Relaxed structures from a DFT study of an adlayer of RuCp on Ru(0001)

They can include metastable forms and reference structures, such as a clean host or a free molecule. Learned potentials proposed many of the starting structures, and made any amorphous part.

A slab (C15H15Ru103), relaxed in rev-vdW-DF2 with the first 50 atoms held:
133
Lattice="13.5531 0 0 -6.7765 11.7373 0 0 0 27.5" pbc="T T F"
Ru 0 1.565 6
Ru 2.711 1.565 6
Ru 5.421 1.565 6
Ru 8.132 1.565 6
Ru 10.842 1.565 6
Ru -1.355 3.912 6
Ru 1.355 3.912 6
Ru 4.066 3.912 6
Ru 6.777 3.912 6
Ru 9.487 3.912 6
Ru -2.711 6.26 6
Ru 0 6.26 6
Ru 2.711 6.26 6
Ru 5.421 6.26 6
Ru 8.132 6.26 6
Ru -4.066 8.607 6
Ru -1.355 8.607 6
Ru 1.355 8.607 6
Ru 4.066 8.607 6
Ru 6.776 8.607 6
Ru -5.421 10.955 6
Ru -2.711 10.955 6
Ru 0 10.955 6
Ru 2.711 10.955 6
Ru 5.421 10.955 6
Ru 1.355 0.782 8.138
Ru 4.066 0.782 8.138
Ru 6.777 0.782 8.138
Ru 9.487 0.782 8.138
Ru 12.198 0.782 8.138
Ru 0 3.13 8.138
Ru 2.711 3.13 8.138
Ru 5.421 3.13 8.138
Ru 8.132 3.13 8.138
Ru 10.843 3.13 8.138
Ru -1.355 5.477 8.138
Ru 1.355 5.477 8.138
Ru 4.066 5.477 8.138
Ru 6.777 5.477 8.138
Ru 9.487 5.477 8.138
Ru -2.711 7.825 8.138
Ru 0 7.825 8.138
Ru 2.711 7.825 8.138
Ru 5.421 7.825 8.138
Ru 8.132 7.825 8.138
Ru -4.066 10.172 8.138
Ru -1.355 10.172 8.138
Ru 1.355 10.172 8.138
Ru 4.066 10.172 8.138
Ru 6.777 10.172 8.138
Ru -0.006 1.561 10.267
Ru 2.711 1.561 10.269
Ru 5.427 1.565 10.282
Ru 8.13 1.559 10.27
Ru 10.842 1.562 10.274
Ru -1.357 3.918 10.251
Ru 1.354 3.912 10.265
Ru 4.066 3.914 10.283
Ru 6.774 3.913 10.283
Ru 9.482 3.916 10.278
Ru -2.712 6.26 10.282
Ru -0.003 6.261 10.27
Ru 2.707 6.258 10.288
Ru 5.41 6.256 10.266
Ru 8.134 6.254 10.282
Ru -4.059 8.612 10.271
Ru -1.353 8.605 10.271
Ru 1.354 8.61 10.279
Ru 4.064 8.61 10.265
Ru 6.773 8.6 10.259
Ru -5.421 10.942 10.25
Ru -2.711 10.951 10.269
Ru 0 10.953 10.287
Ru 2.709 10.953 10.27
Ru 5.418 10.962 10.293
Ru 4.087 0.784 12.348
Ru 9.505 0.772 12.345
Ru 10.834 3.139 12.331
Ru 0.016 3.151 12.338
Ru -1.361 5.476 12.331
Ru 1.35 5.481 12.332
Ru -2.698 7.82 12.337
Ru 0.002 7.821 12.344
Ru 2.713 7.828 12.341
Ru 5.409 7.829 12.335
Ru 8.142 7.821 12.348
Ru -1.37 10.167 12.338
Ru 1.358 10.171 12.345
Ru 4.06 10.171 12.347
Ru 1.383 0.805 12.386
Ru 6.778 0.761 12.353
Ru 12.18 0.779 12.397
Ru 8.261 3.044 12.395
Ru 2.69 3.113 12.367
Ru 5.3 3.062 12.391
Ru 4.046 5.484 12.355
Ru 9.508 5.484 12.353
Ru 6.759 5.619 12.393
Ru 6.686 10.124 12.378
Ru -4.012 10.159 12.361
Ru 6.804 3.946 14.144
Ru -5.544 10.914 14.355
Ru 0.372 1.692 14.468
H 8.344 7.812 14.68
H -0.375 4.626 14.91
H 11.205 2.788 15.124
C 8.285 8.764 15.223
H -3.12 9.42 15.313
C -0.306 3.668 15.422
C -1.347 2.702 15.545
H 6.091 8.963 15.64
C -4.159 9.595 15.581
C 7.102 9.344 15.767
H 6.417 1.562 15.923
H 4.448 3.413 15.898
C 6.552 2.638 16.01
C 5.511 3.618 15.991
H 8.782 2.858 16.126
C 0.849 3.155 16.085
C 7.801 3.323 16.102
C 6.116 4.91 16.097
H 5.592 5.863 16.098
H 1.813 3.653 16.155
C 7.531 4.728 16.163
H 8.275 5.518 16.228
C -0.858 1.608 16.329
C -4.654 10.646 16.416
C 7.487 10.485 16.533
H 12.109 0.738 16.61
C 0.5 1.896 16.676
H -4.046 11.427 16.865
H 6.816 11.086 17.133
H 1.158 1.295 17.294

A slab (C15H15Ru103), relaxed in rev-vdW-DF2 with the first 50 atoms held:
133
Lattice="13.5531 0 0 -6.7765 11.7373 0 0 0 27.5" pbc="T T F"
Ru 0 1.565 6
Ru 2.711 1.565 6
Ru 5.421 1.565 6
Ru 8.132 1.565 6
Ru 10.842 1.565 6
Ru -1.355 3.912 6
Ru 1.355 3.912 6
Ru 4.066 3.912 6
Ru 6.777 3.912 6
Ru 9.487 3.912 6
Ru -2.711 6.26 6
Ru 0 6.26 6
Ru 2.711 6.26 6
Ru 5.421 6.26 6
Ru 8.132 6.26 6
Ru -4.066 8.607 6
Ru -1.355 8.607 6
Ru 1.355 8.607 6
Ru 4.066 8.607 6
Ru 6.776 8.607 6
Ru -5.421 10.955 6
Ru -2.711 10.955 6
Ru 0 10.955 6
Ru 2.711 10.955 6
Ru 5.421 10.955 6
Ru 1.355 0.782 8.138
Ru 4.066 0.782 8.138
Ru 6.777 0.782 8.138
Ru 9.487 0.782 8.138
Ru 12.198 0.782 8.138
Ru 0 3.13 8.138
Ru 2.711 3.13 8.138
Ru 5.421 3.13 8.138
Ru 8.132 3.13 8.138
Ru 10.843 3.13 8.138
Ru -1.355 5.477 8.138
Ru 1.355 5.477 8.138
Ru 4.066 5.477 8.138
Ru 6.777 5.477 8.138
Ru 9.487 5.477 8.138
Ru -2.711 7.825 8.138
Ru 0 7.825 8.138
Ru 2.711 7.825 8.138
Ru 5.421 7.825 8.138
Ru 8.132 7.825 8.138
Ru -4.066 10.172 8.138
Ru -1.355 10.172 8.138
Ru 1.355 10.172 8.138
Ru 4.066 10.172 8.138
Ru 6.777 10.172 8.138
Ru -0.008 1.558 10.263
Ru 2.7 1.567 10.259
Ru 5.409 1.571 10.251
Ru 8.129 1.565 10.269
Ru 10.844 1.565 10.285
Ru -1.357 3.911 10.284
Ru 1.351 3.916 10.281
Ru 4.072 3.916 10.27
Ru 6.773 3.913 10.267
Ru 9.489 3.918 10.282
Ru -2.719 6.26 10.27
Ru 0.001 6.251 10.281
Ru 2.71 6.26 10.283
Ru 5.419 6.263 10.272
Ru 8.127 6.262 10.286
Ru -4.07 8.609 10.269
Ru -1.358 8.61 10.273
Ru 1.359 8.605 10.252
Ru 4.066 8.605 10.269
Ru 6.777 8.607 10.279
Ru -2.706 10.947 10.294
Ru -5.42 10.953 10.267
Ru -0.005 10.953 10.267
Ru 2.711 10.953 10.267
Ru 5.419 10.956 10.289
Ru 1.355 0.77 12.336
Ru 2.714 3.138 12.348
Ru 8.143 3.148 12.347
Ru 4.069 5.49 12.336
Ru 6.766 5.465 12.336
Ru -2.711 7.843 12.342
Ru 0.004 7.811 12.331
Ru 2.707 7.819 12.331
Ru 5.419 7.827 12.344
Ru 8.132 7.827 12.344
Ru -4.07 10.166 12.347
Ru 1.379 10.176 12.339
Ru 4.067 10.167 12.334
Ru 6.781 10.172 12.341
Ru 3.979 0.731 12.375
Ru 6.811 0.794 12.389
Ru 9.467 0.773 12.365
Ru 12.191 0.766 12.356
Ru 0.121 3.041 12.394
Ru 10.722 3.062 12.388
Ru 5.437 3.179 12.358
Ru 1.371 5.493 12.354
Ru 9.467 5.492 12.352
Ru -1.368 5.623 12.397
Ru -1.368 10.158 12.399
Ru -1.304 3.919 14.145
Ru 5.322 1.485 14.355
Ru 0.268 11.195 14.466
H 2.845 3.383 14.681
H 2.447 9.095 14.919
H -0.128 8.28 15.115
C 3.62 2.826 15.224
H 5.297 4.318 15.349
C 1.644 9.625 15.426
C 0.29 9.194 15.538
H 2.646 0.843 15.606
C 4.904 3.336 15.6
C 3.495 1.507 15.75
H 9.874 3.234 15.832
H 11.993 1.552 15.961
C -1.52 2.636 16.029
C 10.914 3.526 15.955
H -2.749 5.769 16.015
C -0.336 3.425 16.147
C -2.148 4.865 16.057
C 1.76 10.881 16.095
H 0.68 3.047 16.22
C -0.726 4.804 16.165
H -0.053 5.655 16.235
H 2.666 11.479 16.171
C -0.429 10.156 16.318
C 5.536 2.356 16.429
C 4.663 1.231 16.522
H -1.477 10.074 16.591
C 0.488 11.193 16.677
H 6.514 2.465 16.89
H 4.822 0.334 17.108
H 7.061 0.319 17.301

A slab (C15H15Ru103), relaxed in rev-vdW-DF2 with the first 50 atoms held:
133
Lattice="13.5531 0 0 -6.7765 11.7373 0 0 0 27.5" pbc="T T F"
Ru 0 1.565 6
Ru 2.711 1.565 6
Ru 5.421 1.565 6
Ru 8.132 1.565 6
Ru 10.842 1.565 6
Ru -1.355 3.912 6
Ru 1.355 3.912 6
Ru 4.066 3.912 6
Ru 6.777 3.912 6
Ru 9.487 3.912 6
Ru -2.711 6.26 6
Ru 0 6.26 6
Ru 2.711 6.26 6
Ru 5.421 6.26 6
Ru 8.132 6.26 6
Ru -4.066 8.607 6
Ru -1.355 8.607 6
Ru 1.355 8.607 6
Ru 4.066 8.607 6
Ru 6.776 8.607 6
Ru -5.421 10.955 6
Ru -2.711 10.955 6
Ru 0 10.955 6
Ru 2.711 10.955 6
Ru 5.421 10.955 6
Ru 1.355 0.782 8.138
Ru 4.066 0.782 8.138
Ru 6.777 0.782 8.138
Ru 9.487 0.782 8.138
Ru 12.198 0.782 8.138
Ru 0 3.13 8.138
Ru 2.711 3.13 8.138
Ru 5.421 3.13 8.138
Ru 8.132 3.13 8.138
Ru 10.843 3.13 8.138
Ru -1.355 5.477 8.138
Ru 1.355 5.477 8.138
Ru 4.066 5.477 8.138
Ru 6.777 5.477 8.138
Ru 9.487 5.477 8.138
Ru -2.711 7.825 8.138
Ru 0 7.825 8.138
Ru 2.711 7.825 8.138
Ru 5.421 7.825 8.138
Ru 8.132 7.825 8.138
Ru -4.066 10.172 8.138
Ru -1.355 10.172 8.138
Ru 1.355 10.172 8.138
Ru 4.066 10.172 8.138
Ru 6.777 10.172 8.138
Ru 4.078 3.92 10.25
Ru -5.424 10.951 10.249
Ru -0.001 1.566 10.266
Ru 2.719 1.561 10.268
Ru 5.418 1.558 10.295
Ru 8.131 1.564 10.268
Ru 10.845 1.567 10.289
Ru -1.358 3.914 10.283
Ru 1.354 3.917 10.267
Ru 6.784 3.911 10.258
Ru 9.497 3.904 10.268
Ru -2.711 6.258 10.284
Ru -0.005 6.264 10.28
Ru 2.713 6.261 10.268
Ru 5.413 6.263 10.27
Ru 8.133 6.266 10.278
Ru -4.068 8.601 10.279
Ru -1.348 8.607 10.275
Ru 1.357 8.61 10.285
Ru 4.066 8.611 10.272
Ru 6.775 8.608 10.283
Ru -2.708 10.959 10.274
Ru 0.003 10.954 10.271
Ru 2.708 10.954 10.278
Ru 5.42 10.954 10.269
Ru 1.331 0.785 12.336
Ru 6.781 0.778 12.349
Ru 9.484 0.784 12.342
Ru 12.195 0.776 12.332
Ru 8.134 3.115 12.337
Ru 1.342 5.495 12.348
Ru 6.774 5.487 12.345
Ru 2.724 7.813 12.336
Ru 5.419 7.837 12.336
Ru -4.07 10.159 12.33
Ru -1.354 10.19 12.344
Ru 1.354 10.174 12.345
Ru 4.068 10.176 12.344
Ru 6.781 10.169 12.329
Ru 4.074 0.772 12.401
Ru 0.03 3.119 12.37
Ru 2.676 3.142 12.377
Ru 5.51 3.077 12.382
Ru 10.846 3.115 12.36
Ru -1.229 5.404 12.396
Ru 9.368 5.395 12.39
Ru 4.049 5.527 12.361
Ru 0.019 7.84 12.352
Ru 8.113 7.841 12.353
Ru -2.704 7.97 12.391
Ru -2.753 6.249 14.143
Ru 4.149 3.826 14.356
Ru 2.381 1.842 14.468
H 6.688 5.628 14.695
H -6.565 11.466 14.9
C 5.877 5.124 15.235
H -3.988 10.684 15.166
H 4.263 6.688 15.276
C 0.997 0.275 15.419
C 4.608 5.698 15.564
C -4.424 11.598 15.567
H 6.757 3.113 15.699
C 5.933 3.817 15.801
H -0.36 6.231 15.944
H -1.998 4.077 16.047
C -1.445 6.255 16.019
C -2.259 7.43 16.04
H -1.901 8.454 15.992
C 0.851 1.54 16.063
H -0.062 2.128 16.107
C -2.309 5.118 16.073
C 9.895 5.588 16.127
C -3.626 7.017 16.113
H 9.061 7.674 16.122
H 9.004 4.967 16.174
C 3.041 0.841 16.352
C 3.913 4.769 16.401
C 4.735 3.614 16.551
H 4.082 0.772 16.651
C 2.106 1.877 16.67
H 2.927 4.929 16.83
H 4.524 2.747 17.164
H 2.287 2.755 17.279

A slab (C20H20Ru104), relaxed in rev-vdW-DF2 with the first 50 atoms held:
144
Lattice="13.5531 0 0 -6.7765 11.7373 0 0 0 27.5" pbc="T T F"
Ru 0 1.565 6
Ru 2.711 1.565 6
Ru 5.421 1.565 6
Ru 8.132 1.565 6
Ru 10.842 1.565 6
Ru -1.355 3.912 6
Ru 1.355 3.912 6
Ru 4.066 3.912 6
Ru 6.777 3.912 6
Ru 9.487 3.912 6
Ru -2.711 6.26 6
Ru 0 6.26 6
Ru 2.711 6.26 6
Ru 5.421 6.26 6
Ru 8.132 6.26 6
Ru -4.066 8.607 6
Ru -1.355 8.607 6
Ru 1.355 8.607 6
Ru 4.066 8.607 6
Ru 6.776 8.607 6
Ru -5.421 10.955 6
Ru -2.711 10.955 6
Ru 0 10.955 6
Ru 2.711 10.955 6
Ru 5.421 10.955 6
Ru 1.355 0.782 8.138
Ru 4.066 0.782 8.138
Ru 6.777 0.782 8.138
Ru 9.487 0.782 8.138
Ru 12.198 0.782 8.138
Ru 0 3.13 8.138
Ru 2.711 3.13 8.138
Ru 5.421 3.13 8.138
Ru 8.132 3.13 8.138
Ru 10.843 3.13 8.138
Ru -1.355 5.477 8.138
Ru 1.355 5.477 8.138
Ru 4.066 5.477 8.138
Ru 6.777 5.477 8.138
Ru 9.487 5.477 8.138
Ru -2.711 7.825 8.138
Ru 0 7.825 8.138
Ru 2.711 7.825 8.138
Ru 5.421 7.825 8.138
Ru 8.132 7.825 8.138
Ru -4.066 10.172 8.138
Ru -1.355 10.172 8.138
Ru 1.355 10.172 8.138
Ru 4.066 10.172 8.138
Ru 6.777 10.172 8.138
Ru -0.001 1.561 10.267
Ru 2.713 1.571 10.286
Ru 5.415 1.564 10.284
Ru 8.13 1.562 10.265
Ru 10.843 1.564 10.289
Ru -1.362 3.914 10.277
Ru 1.352 3.913 10.259
Ru 4.07 3.907 10.286
Ru 6.777 3.912 10.258
Ru 9.496 3.911 10.277
Ru -2.712 6.261 10.278
Ru -0.005 6.266 10.277
Ru 2.712 6.258 10.266
Ru 5.416 6.262 10.265
Ru 8.135 6.266 10.279
Ru -4.071 8.601 10.275
Ru -1.352 8.599 10.28
Ru 1.356 8.608 10.289
Ru 4.067 8.611 10.267
Ru 6.774 8.608 10.288
Ru -5.421 10.959 10.265
Ru -2.71 10.955 10.258
Ru 0.005 10.956 10.267
Ru 2.713 10.952 10.265
Ru 5.417 10.954 10.266
Ru 1.367 0.788 12.349
Ru 6.764 0.791 12.348
Ru 9.499 0.782 12.327
Ru 12.183 0.777 12.326
Ru -0.005 3.132 12.337
Ru 8.144 3.131 12.334
Ru 1.347 5.483 12.336
Ru 4.066 5.465 12.349
Ru 6.78 5.482 12.335
Ru 2.706 7.832 12.326
Ru 5.425 7.839 12.326
Ru -4.068 10.161 12.334
Ru -1.35 10.166 12.335
Ru 1.368 10.159 12.327
Ru 4.067 10.172 12.344
Ru 6.772 10.164 12.325
Ru 10.841 3.108 12.355
Ru -1.225 5.403 12.404
Ru 9.362 5.405 12.39
Ru 0.017 7.837 12.356
Ru 8.111 7.837 12.354
Ru -2.715 7.969 12.398
Ru 4.046 0.736 12.452
Ru 5.475 3.132 12.452
Ru 2.68 3.173 12.454
Ru -2.711 6.266 14.144
Ru 5.361 1.523 14.512
Ru 2.706 1.636 14.51
Ru 4.138 3.88 14.51
H 8.312 0.494 14.671
H 3.557 6.947 14.677
H -6.439 11.339 14.672
H -0.309 2.191 15.08
H 6.123 6.218 15.083
H -0.377 10.37 15.064
C 0.923 0.319 15.247
C 7.397 0.637 15.245
C 3.887 6.081 15.251
C 0.553 1.678 15.505
C 5.249 5.724 15.508
C -0.369 11.371 15.496
C 2.099 0.023 15.999
C 7.062 1.797 16.004
H 7.649 2.711 16.044
C 3.045 5.209 16.002
H 8.728 5.164 15.96
H 1.96 5.256 16.032
C 9.685 5.675 16.024
H -4.46 7.842 16.004
H -4.178 10.796 16.03
H 11.16 3.98 16.063
C -2.583 5.051 16.086
C -1.595 6.081 16.129
C -3.675 7.091 16.056
C -2.27 7.343 16.112
H -1.794 8.32 16.128
H -0.518 5.936 16.159
C 5.47 0.165 16.411
C 1.487 2.218 16.419
C 5.252 4.643 16.42
C 2.451 1.207 16.723
C 5.86 1.504 16.724
C 3.895 4.311 16.724
H 1.454 3.221 16.828
H 6.137 4.169 16.829
H -2.16 11.368 16.816
H 3.261 1.302 17.437
H 5.37 2.153 17.442
H 3.574 3.56 17.437

A slab (C20H20Ru104), relaxed in rev-vdW-DF2 with the first 50 atoms held:
144
Lattice="13.5531 0 0 -6.7765 11.7373 0 0 0 27.5" pbc="T T F"
Ru 0 1.565 6
Ru 2.711 1.565 6
Ru 5.421 1.565 6
Ru 8.132 1.565 6
Ru 10.842 1.565 6
Ru -1.355 3.912 6
Ru 1.355 3.912 6
Ru 4.066 3.912 6
Ru 6.777 3.912 6
Ru 9.487 3.912 6
Ru -2.711 6.26 6
Ru 0 6.26 6
Ru 2.711 6.26 6
Ru 5.421 6.26 6
Ru 8.132 6.26 6
Ru -4.066 8.607 6
Ru -1.355 8.607 6
Ru 1.355 8.607 6
Ru 4.066 8.607 6
Ru 6.776 8.607 6
Ru -5.421 10.955 6
Ru -2.711 10.955 6
Ru 0 10.955 6
Ru 2.711 10.955 6
Ru 5.421 10.955 6
Ru 1.355 0.782 8.138
Ru 4.066 0.782 8.138
Ru 6.777 0.782 8.138
Ru 9.487 0.782 8.138
Ru 12.198 0.782 8.138
Ru 0 3.13 8.138
Ru 2.711 3.13 8.138
Ru 5.421 3.13 8.138
Ru 8.132 3.13 8.138
Ru 10.843 3.13 8.138
Ru -1.355 5.477 8.138
Ru 1.355 5.477 8.138
Ru 4.066 5.477 8.138
Ru 6.777 5.477 8.138
Ru 9.487 5.477 8.138
Ru -2.711 7.825 8.138
Ru 0 7.825 8.138
Ru 2.711 7.825 8.138
Ru 5.421 7.825 8.138
Ru 8.132 7.825 8.138
Ru -4.066 10.172 8.138
Ru -1.355 10.172 8.138
Ru 1.355 10.172 8.138
Ru 4.066 10.172 8.138
Ru 6.777 10.172 8.138
Ru 8.127 1.549 10.246
Ru 5.406 6.262 10.248
Ru 6.771 8.597 10.246
Ru -0.003 1.567 10.264
Ru 2.709 1.566 10.272
Ru 5.43 1.577 10.276
Ru 10.838 1.561 10.267
Ru -1.351 3.921 10.265
Ru 1.369 3.909 10.279
Ru 4.073 3.907 10.295
Ru 6.787 3.919 10.296
Ru 9.48 3.917 10.291
Ru 8.135 6.249 10.294
Ru -2.713 6.26 10.282
Ru -0.004 6.261 10.273
Ru 2.702 6.26 10.276
Ru -4.057 8.618 10.28
Ru -1.357 8.605 10.277
Ru 1.354 8.607 10.28
Ru 4.06 8.608 10.262
Ru -0.006 10.95 10.276
Ru -5.419 10.955 10.267
Ru -2.713 10.958 10.282
Ru 2.708 10.951 10.269
Ru 5.413 10.956 10.265
Ru 6.777 0.758 12.333
Ru 9.477 0.768 12.331
Ru 0.021 3.181 12.348
Ru -1.354 5.491 12.332
Ru 1.355 5.468 12.339
Ru 4.042 5.49 12.34
Ru -2.702 7.819 12.344
Ru -0.005 7.82 12.345
Ru 2.714 7.829 12.342
Ru 5.407 7.817 12.316
Ru 8.143 7.843 12.343
Ru -1.367 10.168 12.342
Ru 1.359 10.171 12.342
Ru 4.061 10.174 12.334
Ru 6.724 10.15 12.317
Ru 12.158 0.748 12.362
Ru 4.095 0.776 12.362
Ru 8.244 3.03 12.405
Ru 2.725 3.138 12.391
Ru 5.44 3.139 12.39
Ru 10.868 3.112 12.352
Ru 9.479 5.478 12.398
Ru 6.746 5.617 12.402
Ru -4.034 10.172 12.388
Ru 1.339 0.774 12.452
Ru 7.482 4.305 14.282
Ru -0.035 1.677 14.447
Ru 2.696 1.357 14.504
H 10.695 3.041 14.463
H 8.393 7.816 14.54
Ru -5.674 10.888 14.458
H 4.955 3.313 14.707
H 5.809 8.63 14.888
C 11.588 2.727 15.036
H 5.595 0.711 15.09
H -0.724 4.6 15.099
C 8.048 8.7 15.102
C 4.379 2.59 15.289
C 6.692 9.087 15.331
C -0.896 3.583 15.446
C 4.737 1.228 15.516
H 11.035 0.631 15.647
C 11.719 1.473 15.729
H 9.68 5.585 15.811
C -4.655 9.537 15.896
C 3.184 2.879 16.02
C 8.748 5.051 15.985
H -3.573 9.447 15.954
H 9.405 2.901 16.142
H 2.688 3.846 16.054
C 7.451 5.64 16.142
H 7.214 6.696 16.104
C 8.608 3.635 16.157
C 6.515 4.593 16.342
C 6.695 10.153 16.269
C 3.772 0.668 16.395
C -0.125 2.882 16.41
C 7.231 3.35 16.35
H 6.805 2.364 16.5
H 5.447 4.723 16.485
C -0.699 1.591 16.598
C -5.504 10.421 16.64
C 2.819 1.681 16.72
H 5.803 10.638 16.652
H -2.99 11.388 16.772
H 0.733 3.289 16.934
H -0.35 0.844 17.303
H 1.979 1.562 17.396
H -5.182 11.145 17.38

A slab (C20H20Ru104), relaxed in rev-vdW-DF2 with the first 50 atoms held:
144
Lattice="13.5531 0 0 -6.7765 11.7373 0 0 0 27.5" pbc="T T F"
Ru 0 1.565 6
Ru 2.711 1.565 6
Ru 5.421 1.565 6
Ru 8.132 1.565 6
Ru 10.842 1.565 6
Ru -1.355 3.912 6
Ru 1.355 3.912 6
Ru 4.066 3.912 6
Ru 6.777 3.912 6
Ru 9.487 3.912 6
Ru -2.711 6.26 6
Ru 0 6.26 6
Ru 2.711 6.26 6
Ru 5.421 6.26 6
Ru 8.132 6.26 6
Ru -4.066 8.607 6
Ru -1.355 8.607 6
Ru 1.355 8.607 6
Ru 4.066 8.607 6
Ru 6.776 8.607 6
Ru -5.421 10.955 6
Ru -2.711 10.955 6
Ru 0 10.955 6
Ru 2.711 10.955 6
Ru 5.421 10.955 6
Ru 1.355 0.782 8.138
Ru 4.066 0.782 8.138
Ru 6.777 0.782 8.138
Ru 9.487 0.782 8.138
Ru 12.198 0.782 8.138
Ru 0 3.13 8.138
Ru 2.711 3.13 8.138
Ru 5.421 3.13 8.138
Ru 8.132 3.13 8.138
Ru 10.843 3.13 8.138
Ru -1.355 5.477 8.138
Ru 1.355 5.477 8.138
Ru 4.066 5.477 8.138
Ru 6.777 5.477 8.138
Ru 9.487 5.477 8.138
Ru -2.711 7.825 8.138
Ru 0 7.825 8.138
Ru 2.711 7.825 8.138
Ru 5.421 7.825 8.138
Ru 8.132 7.825 8.138
Ru -4.066 10.172 8.138
Ru -1.355 10.172 8.138
Ru 1.355 10.172 8.138
Ru 4.066 10.172 8.138
Ru 6.777 10.172 8.138
Ru 10.835 1.549 10.251
Ru -0.011 1.565 10.256
Ru 2.714 1.572 10.273
Ru 5.416 1.57 10.283
Ru 8.135 1.581 10.292
Ru -1.364 3.919 10.277
Ru 1.358 3.915 10.267
Ru 4.072 3.904 10.291
Ru 6.784 3.91 10.287
Ru 9.492 3.912 10.291
Ru -2.707 6.264 10.276
Ru -0.009 6.259 10.291
Ru 2.706 6.257 10.276
Ru 5.411 6.258 10.28
Ru 8.113 6.268 10.256
Ru -4.068 8.605 10.268
Ru -1.353 8.608 10.279
Ru 1.354 8.606 10.279
Ru 4.065 8.61 10.266
Ru 6.772 8.61 10.27
Ru -5.423 10.949 10.263
Ru 2.707 10.947 10.271
Ru 5.419 10.95 10.258
Ru -2.706 10.954 10.267
Ru 0.007 10.957 10.272
Ru 1.36 0.78 12.317
Ru 6.768 0.794 12.35
Ru 9.502 0.764 12.332
Ru 12.182 0.767 12.317
Ru 0.007 3.128 12.334
Ru 1.33 5.481 12.342
Ru 6.77 5.498 12.341
Ru -0.007 7.821 12.345
Ru 2.695 7.838 12.329
Ru 5.43 7.846 12.326
Ru 8.121 7.832 12.338
Ru -2.709 7.859 12.341
Ru -4.067 10.157 12.333
Ru -1.346 10.168 12.344
Ru 1.369 10.154 12.329
Ru 4.071 10.169 12.34
Ru 6.767 10.158 12.325
Ru 4.038 0.729 12.429
Ru 10.964 3.023 12.399
Ru 8.127 3.128 12.413
Ru -1.368 5.466 12.386
Ru 4.055 5.45 12.355
Ru 9.461 5.636 12.357
Ru 5.485 3.131 12.479
Ru 2.676 3.158 12.45
Ru 10.024 4.227 14.219
Ru 5.301 1.459 14.513
Ru 2.641 1.569 14.492
Ru 4.081 3.82 14.52
H 3.618 6.901 14.626
H 8.253 0.526 14.736
H -6.426 11.152 14.66
H -0.414 1.977 14.954
H -0.37 10.312 15.054
C 0.889 0.174 15.225
C 3.865 6.022 15.223
H 6.11 6.055 15.207
C 7.323 0.614 15.296
C 0.459 1.523 15.422
H -1.559 6.024 15.525
C -0.413 11.307 15.495
C 5.189 5.608 15.58
H 9.413 6.818 15.625
C -2.409 5.397 15.788
C 2.932 5.197 15.923
H 1.85 5.289 15.875
C 9.782 5.822 15.856
C -4.722 11.691 16.008
C 6.916 1.744 16.064
H 7.445 2.686 16.113
C 11.195 4.008 16.142
H -4.195 10.745 16.085
H -1.46 3.403 16.211
C 8.991 4.695 16.216
C 1.35 2.138 16.334
H 7.912 4.706 16.333
C 5.373 0.051 16.382
C 9.864 3.571 16.4
C 5.075 4.55 16.513
C 2.347 1.175 16.696
C 5.702 1.396 16.735
H 9.575 2.565 16.69
H 1.266 3.155 16.702
C 3.689 4.282 16.72
H -2.251 11.217 16.745
H 5.898 4.042 17.003
H 3.134 1.32 17.427
H 5.163 2.015 17.443
H 3.289 3.56 17.423
